Relaxed structures from a DFT study of Mg on Sc's site in Sc2O3 (Ia-3)

They can include metastable forms and reference structures, such as a clean host or a free molecule. Learned potentials proposed many of the starting structures, and made any amorphous part.

A periodic cell (MgO96Sc63, charge -1), relaxed in HSE06:
160
Lattice="0 9.8249 9.8249 -9.8249 -9.8249 0 0 -9.8249 9.8249" pbc="T T T"
O -1.514 -1.165 1.075
O -3.842 -3.388 1.174
O -6.078 -5.978 1.518
Sc -7.368 -7.368 2.457
Sc -4.553 -4.909 2.45
Sc -2.453 -2.458 2.452
Sc -0.352 -0.001 2.451
O -8.658 -8.754 3.397
O -6.077 -3.842 3.395
O -3.747 -1.068 3.398
O -5.979 -8.307 3.748
O -3.843 -6.429 3.749
O -8.307 -6.077 3.846
O -3.395 -3.747 3.847
O -1.068 -1.515 3.751
O -1.518 1.165 3.844
Sc -4.913 -2.457 4.557
Sc -0.004 2.458 4.561
Sc -7.363 -9.471 4.916
Sc -2.457 -5.268 4.913
Sc -7.375 -4.552 4.915
Sc -2.457 -0.354 4.911
Sc -4.91 -7.374 5.273
Sc 0.001 -2.456 5.266
O -8.311 -10.991 5.98
O -3.388 -8.651 5.984
O -6.43 -6.076 5.983
O -1.519 -3.747 5.982
O -3.398 1.161 5.98
O -8.756 -8.31 6.078
O -1.068 -6.427 6.078
O -5.978 -3.394 6.078
O -3.843 -1.519 6.078
O -1.074 3.383 6.077
O -8.664 -13.67 6.427
O -6.076 -8.755 6.429
O -3.748 -5.978 6.431
O -8.652 -3.841 6.437
O -1.167 -1.07 6.431
Sc -7.365 -12.285 7.371
Sc -4.538 -9.858 7.366
Sc -9.47 -9.825 7.369
Sc -7.369 -7.369 7.369
Sc -2.459 -7.373 7.373
Sc -5.269 -4.912 7.368
Sc -0.354 -4.914 7.369
Sc -7.373 -2.452 7.367
Sc -2.457 -2.456 7.368
Sc -4.559 0.001 7.368
Sc -2.455 2.46 7.364
Sc -0.376 4.945 7.372
O -8.661 -15.806 8.307
O -6.087 -10.896 8.301
O -1.166 -8.75 8.311
O -8.662 -5.983 8.308
O -3.747 -3.843 8.306
O -6.075 -1.067 8.31
O -1.166 1.065 8.306
O -8.76 -11.344 8.66
O -3.84 -8.295 8.66
O -5.983 -6.428 8.659
O -1.07 -3.394 8.659
O -8.751 -1.514 8.659
O -3.845 1.514 8.659
O -1.056 6.412 8.673
O -6.443 -13.573 8.752
O -3.413 -10.977 8.77
O -8.309 -8.662 8.755
O -1.515 -6.074 8.758
O -6.428 -3.747 8.757
O -3.395 -1.166 8.755
O -1.525 3.738 8.754
Sc -4.88 -12.278 9.45
Sc -0.001 -7.374 9.473
Sc -4.915 -2.456 9.471
Sc -0.004 2.462 9.465
Sc -7.367 -15.089 9.822
Sc -7.363 -10.185 9.822
Sc -2.467 -9.489 9.809
Sc -7.375 -5.267 9.822
Sc -2.457 -4.559 9.826
Sc -7.374 -0.351 9.824
Sc -2.456 0.356 9.824
Sc -2.46 5.288 9.792
Sc -4.91 -7.371 10.176
Sc -0.001 -2.455 10.181
Sc -4.91 2.462 10.179
Sc -0.016 7.358 10.161
O -8.31 -13.572 10.895
O -6.431 -8.66 10.891
O -3.396 -6.077 10.893
O -8.308 -3.749 10.894
O -1.519 -1.165 10.89
O -6.429 1.168 10.896
O -3.396 3.749 10.895
O -8.754 -16.253 10.992
O -5.983 -11.341 10.988
O -1.066 -8.307 10.994
O -8.759 -6.431 10.99
O -3.846 -3.398 10.986
O -5.982 -1.517 10.989
O -1.071 1.517 10.989
O -8.662 -10.895 11.342
O -3.749 -8.756 11.343
O -6.081 -5.984 11.34
O -1.167 -3.845 11.339
O -8.657 -1.066 11.343
O -3.747 1.07 11.34
O -1.165 5.986 11.355
Sc -9.472 -14.734 12.287
Sc -7.369 -12.281 12.281
Sc -5.267 -9.828 12.276
Sc -7.37 -7.37 12.28
Sc -2.457 -7.369 12.281
Sc -9.474 -4.909 12.279
Sc -4.562 -4.912 12.286
Sc -7.369 -2.456 12.281
Sc -2.461 -2.454 12.285
Sc -5.265 -0.003 12.283
Sc -0.361 -0.003 12.287
Sc -2.457 2.456 12.281
O -8.661 -8.759 13.219
O -1.164 -5.981 13.22
O -6.082 -3.847 13.22
O -3.748 -1.073 13.208
O -1.166 3.842 13.222
O -8.755 -13.221 13.574
O -5.984 -8.31 13.57
O -3.848 -6.43 13.568
O -8.757 -3.395 13.573
O -1.072 -1.525 13.563
O -6.428 -10.991 13.667
O -8.31 -6.08 13.666
O -3.399 -3.747 13.663
O -6.431 -1.164 13.668
O -1.517 1.163 13.668
Sc -4.898 -2.446 14.402
Sc -0.004 2.45 14.383
Sc -7.371 -9.473 14.74
Sc -7.365 -4.561 14.738
Sc -2.446 -5.248 14.753
Sc -2.454 -0.375 14.771
Sc -4.912 -7.364 15.089
Sc -0.034 -2.459 15.113
O -8.296 -10.99 15.811
O -6.431 -6.081 15.803
O -1.501 -3.76 15.793
O -8.757 -8.307 15.901
O -5.988 -3.399 15.903
O -3.858 -1.5 15.89
O -1.153 -1.055 16.238
O -6.078 -8.756 16.255
O -3.748 -5.987 16.251
Sc -9.49 -9.84 17.183
Sc -7.369 -7.369 17.194
Sc -5.249 -4.897 17.204
Mg -2.457 -2.456 17.194
O -3.76 -3.857 18.149
O -5.982 -6.43 18.486
O -8.308 -8.656 18.584

A periodic cell (MgO96Sc63, charge -1), relaxed in DD-r2SCAN (23.5% exact exchange):
160
Lattice="0 9.7988 9.7988 -9.7988 -9.7988 0 0 -9.7988 9.7988" pbc="T T T"
O -1.51 -1.162 1.073
O -3.833 -3.378 1.171
O -6.062 -5.962 1.515
Sc -4.543 -4.896 2.444
Sc -2.446 -2.451 2.446
Sc -0.349 -0.001 2.446
Sc -7.349 -7.348 2.451
O -8.635 -8.731 3.388
O -6.061 -3.833 3.387
O -3.737 -1.064 3.389
O -5.963 -8.284 3.738
O -3.834 -6.413 3.739
O -1.064 -1.511 3.741
O -8.285 -6.061 3.838
O -3.385 -3.737 3.838
O -1.514 1.162 3.835
Sc -4.9 -2.451 4.547
Sc -0.004 2.452 4.552
Sc -7.344 -9.448 4.904
Sc -2.451 -5.252 4.9
Sc -7.356 -4.542 4.903
Sc -2.45 -0.351 4.899
Sc -4.897 -7.355 5.257
Sc 0.001 -2.45 5.251
O -8.288 -10.962 5.964
O -3.379 -8.628 5.967
O -6.413 -6.06 5.967
O -1.516 -3.736 5.966
O -3.389 1.159 5.964
O -8.733 -8.287 6.063
O -1.065 -6.41 6.063
O -5.962 -3.385 6.063
O -3.834 -1.515 6.063
O -1.07 3.374 6.062
O -8.641 -13.634 6.411
O -6.06 -8.733 6.414
O -3.737 -5.961 6.415
O -8.629 -3.832 6.421
O -1.164 -1.066 6.415
Sc -4.526 -9.832 7.346
Sc -7.35 -7.349 7.35
Sc -5.253 -4.899 7.349
Sc -0.351 -4.901 7.35
Sc -7.354 -2.446 7.348
Sc -2.45 -2.45 7.35
Sc -4.549 0.001 7.35
Sc -2.449 2.454 7.346
Sc -7.346 -12.252 7.351
Sc -9.447 -9.799 7.351
Sc -2.452 -7.353 7.354
Sc -0.374 4.933 7.353
O -8.637 -15.763 8.286
O -6.071 -10.866 8.278
O -1.163 -8.727 8.289
O -8.639 -5.965 8.286
O -3.737 -3.833 8.284
O -6.059 -1.064 8.288
O -1.163 1.062 8.285
O -8.738 -11.314 8.637
O -3.83 -8.273 8.637
O -5.966 -6.411 8.636
O -1.067 -3.384 8.636
O -8.727 -1.51 8.637
O -3.836 1.511 8.636
O -1.055 6.399 8.648
O -6.425 -13.536 8.73
O -3.4 -10.95 8.745
O -8.286 -8.638 8.733
O -1.512 -6.058 8.736
O -6.411 -3.736 8.735
O -3.385 -1.163 8.733
O -1.522 3.729 8.732
Sc -4.867 -12.245 9.426
Sc -4.901 -2.45 9.449
Sc -0.004 2.455 9.442
Sc -0.001 -7.354 9.451
Sc -7.348 -15.046 9.796
Sc -7.344 -10.156 9.796
Sc -2.46 -9.466 9.784
Sc -7.356 -5.25 9.796
Sc -2.45 -4.549 9.801
Sc -7.354 -0.348 9.799
Sc -2.45 0.353 9.799
Sc -2.454 5.273 9.766
Sc -4.897 -7.351 10.148
Sc -0.016 7.34 10.132
Sc -0.001 -2.449 10.152
Sc -4.896 2.456 10.15
O -8.288 -13.535 10.866
O -6.415 -8.637 10.862
O -3.386 -6.061 10.864
O -8.286 -3.738 10.865
O -1.515 -1.163 10.861
O -6.411 1.165 10.867
O -3.386 3.739 10.865
O -8.732 -16.21 10.964
O -5.966 -11.312 10.959
O -1.063 -8.284 10.966
O -8.737 -6.414 10.961
O -3.836 -3.388 10.958
O -5.965 -1.514 10.961
O -1.067 1.513 10.961
O -8.638 -10.865 11.312
O -3.739 -8.734 11.313
O -6.065 -5.967 11.311
O -1.164 -3.835 11.31
O -8.633 -1.062 11.314
O -3.737 1.067 11.311
O -1.163 5.969 11.325
Sc -7.35 -12.249 12.249
Sc -5.251 -9.802 12.243
Sc -7.351 -7.35 12.248
Sc -2.45 -7.349 12.249
Sc -9.451 -4.896 12.247
Sc -7.35 -2.45 12.249
Sc -2.45 2.45 12.249
Sc -9.449 -14.695 12.255
Sc -4.551 -4.899 12.254
Sc -2.454 -2.448 12.253
Sc -5.248 -0.003 12.251
Sc -0.358 -0.003 12.255
O -8.637 -8.736 13.184
O -1.162 -5.965 13.185
O -6.066 -3.837 13.184
O -3.738 -1.07 13.173
O -1.164 3.833 13.187
O -8.733 -13.185 13.539
O -5.968 -8.287 13.534
O -3.838 -6.414 13.532
O -8.735 -3.386 13.537
O -1.068 -1.521 13.528
O -6.411 -10.962 13.632
O -8.288 -6.064 13.631
O -3.39 -3.737 13.627
O -6.414 -1.161 13.634
O -1.514 1.16 13.633
Sc -0.004 2.444 14.348
Sc -4.884 -2.44 14.366
Sc -7.352 -9.451 14.702
Sc -2.441 -5.232 14.714
Sc -7.345 -4.551 14.699
Sc -2.447 -0.374 14.732
Sc -4.899 -7.345 15.047
Sc -0.034 -2.453 15.072
O -8.274 -10.961 15.768
O -6.414 -6.066 15.761
O -1.501 -3.748 15.753
O -8.734 -8.285 15.86
O -5.972 -3.389 15.861
O -3.846 -1.5 15.85
O -6.062 -8.734 16.212
O -3.738 -5.972 16.209
O -1.152 -1.054 16.199
Sc -9.467 -9.814 17.139
Sc -7.35 -7.349 17.149
Mg -2.45 -2.45 17.149
Sc -5.233 -4.884 17.158
O -3.749 -3.845 18.098
O -5.965 -6.413 18.437
O -8.285 -8.633 18.536

A periodic cell (MgO96Sc63, charge -1), relaxed in r2SCAN:
160
Lattice="0 9.8338 9.8338 -9.8338 -9.8338 0 0 -9.8338 9.8338" pbc="T T T"
O -1.517 -1.169 1.073
O -3.849 -3.39 1.177
O -6.085 -5.981 1.522
Sc -7.375 -7.374 2.46
Sc -4.557 -4.914 2.454
Sc -2.455 -2.46 2.455
Sc -0.352 -0.001 2.454
O -8.664 -8.765 3.4
O -6.084 -3.849 3.398
O -3.749 -1.066 3.401
O -5.982 -8.313 3.75
O -3.849 -6.436 3.751
O -1.066 -1.518 3.753
O -8.314 -6.085 3.853
O -3.397 -3.749 3.854
O -1.52 1.168 3.851
Sc -4.917 -2.46 4.562
Sc -0.004 2.46 4.566
Sc -7.37 -9.48 4.921
Sc -2.46 -5.273 4.918
Sc -7.382 -4.557 4.92
Sc -2.459 -0.354 4.916
Sc -4.914 -7.381 5.277
Sc 0.001 -2.458 5.271
O -8.317 -11.003 5.983
O -3.391 -8.657 5.986
O -6.437 -6.084 5.986
O -1.522 -3.748 5.985
O -3.4 1.165 5.983
O -8.766 -8.316 6.086
O -1.067 -6.434 6.086
O -5.981 -3.396 6.086
O -3.85 -1.521 6.086
O -1.072 3.385 6.086
O -8.67 -13.685 6.435
O -6.084 -8.766 6.437
O -3.749 -5.98 6.438
O -8.658 -3.848 6.444
O -1.169 -1.068 6.439
Sc -7.372 -12.296 7.378
Sc -4.543 -9.866 7.372
Sc -9.479 -9.834 7.377
Sc -7.376 -7.375 7.376
Sc -2.461 -7.379 7.38
Sc -5.273 -4.916 7.375
Sc -0.354 -4.918 7.376
Sc -7.38 -2.454 7.374
Sc -2.459 -2.458 7.376
Sc -4.564 0.001 7.376
Sc -2.457 2.462 7.372
Sc -0.375 4.949 7.38
O -8.666 -15.817 8.315
O -6.094 -10.903 8.308
O -1.169 -8.761 8.318
O -8.668 -5.985 8.315
O -3.749 -3.849 8.313
O -6.082 -1.066 8.317
O -1.169 1.063 8.314
O -8.771 -11.355 8.666
O -3.846 -8.302 8.666
O -5.985 -6.435 8.666
O -1.068 -3.396 8.666
O -8.762 -1.517 8.666
O -3.851 1.517 8.666
O -1.058 6.423 8.677
O -6.449 -13.583 8.764
O -3.412 -10.992 8.777
O -8.315 -8.667 8.766
O -1.518 -6.082 8.769
O -6.435 -3.748 8.769
O -3.396 -1.169 8.767
O -1.527 3.74 8.766
Sc -4.885 -12.289 9.459
Sc -0.001 -7.381 9.483
Sc -4.919 -2.459 9.481
Sc -0.004 2.464 9.475
Sc -7.374 -15.102 9.831
Sc -7.37 -10.194 9.832
Sc -2.47 -9.498 9.818
Sc -7.382 -5.271 9.831
Sc -2.459 -4.563 9.836
Sc -7.381 -0.351 9.834
Sc -2.458 0.356 9.834
Sc -2.463 5.292 9.802
Sc -4.914 -7.377 10.186
Sc -0.001 -2.457 10.19
Sc -4.914 2.464 10.188
Sc -0.016 7.365 10.17
O -8.317 -13.582 10.902
O -6.438 -8.666 10.899
O -3.398 -6.085 10.901
O -8.315 -3.75 10.901
O -1.521 -1.168 10.898
O -6.435 1.171 10.904
O -3.398 3.751 10.902
O -8.765 -16.268 11.005
O -5.985 -11.353 11.001
O -1.064 -8.313 11.007
O -8.77 -6.438 11.002
O -3.852 -3.399 10.999
O -5.984 -1.52 11.002
O -1.068 1.519 11.001
O -8.668 -10.902 11.354
O -3.751 -8.767 11.354
O -6.088 -5.986 11.353
O -1.169 -3.851 11.352
O -8.662 -1.064 11.355
O -3.749 1.068 11.352
O -1.169 5.988 11.366
Sc -9.481 -14.747 12.299
Sc -7.376 -12.292 12.293
Sc -5.271 -9.837 12.287
Sc -7.377 -7.376 12.292
Sc -2.459 -7.375 12.293
Sc -9.483 -4.914 12.291
Sc -4.566 -4.916 12.298
Sc -7.376 -2.458 12.293
Sc -2.463 -2.457 12.297
Sc -5.269 -0.003 12.295
Sc -0.361 -0.003 12.299
Sc -2.459 2.459 12.293
O -8.667 -8.77 13.23
O -1.167 -5.984 13.232
O -6.089 -3.853 13.231
O -3.749 -1.071 13.22
O -1.169 3.849 13.234
O -8.766 -13.232 13.585
O -5.987 -8.316 13.581
O -3.854 -6.437 13.579
O -8.768 -3.397 13.584
O -1.069 -1.527 13.575
O -6.435 -11.003 13.683
O -8.317 -6.088 13.682
O -3.401 -3.748 13.679
O -6.437 -1.167 13.685
O -1.52 1.166 13.684
Sc -4.902 -2.448 14.416
Sc -0.004 2.453 14.398
Sc -7.378 -9.482 14.754
Sc -2.448 -5.252 14.767
Sc -7.371 -4.566 14.752
Sc -2.455 -0.375 14.784
Sc -4.917 -7.37 15.103
Sc -0.033 -2.462 15.126
O -8.303 -11.002 15.822
O -6.438 -6.089 15.815
O -1.506 -3.759 15.809
O -8.768 -8.314 15.918
O -5.99 -3.4 15.92
O -3.86 -1.506 15.909
O -6.085 -8.767 16.271
O -3.749 -5.99 16.268
O -1.158 -1.057 16.257
Sc -9.499 -9.85 17.199
Sc -7.376 -7.375 17.21
Sc -5.253 -4.901 17.22
Mg -2.459 -2.458 17.21
O -3.76 -3.86 18.162
O -5.984 -6.437 18.501
O -8.314 -8.662 18.604
